Relaxed surfaces of BaTi2Rh2 (I4/mmm)

Miller indices refer to the conventional cell with roughly a = 4.3 Å, c = 11.4 Å. A slab's termination, or an adsorbate's site, needn't be the most stable one. Unless it was free, the lattice is the bulk crystal's, which may come from another functional.

A (001) slab with Ba beyond the crystal's formula (Ba3Rh4Ti4), relaxed in r2SCAN:
11
Lattice="4.2676 0 0 0 4.2676 0 0 0 27.9336" pbc="T T F"
Ba 0 0 7.974
Rh 2.134 2.134 9.609
Ti 2.134 0 10.921
Ti 0 2.134 10.921
Rh 0 0 12.246
Ba 2.134 2.134 13.967
Rh 0 0 15.688
Ti 2.134 0 17.012
Ti 0 2.134 17.012
Rh 2.134 2.134 18.324
Ba 0 0 19.959
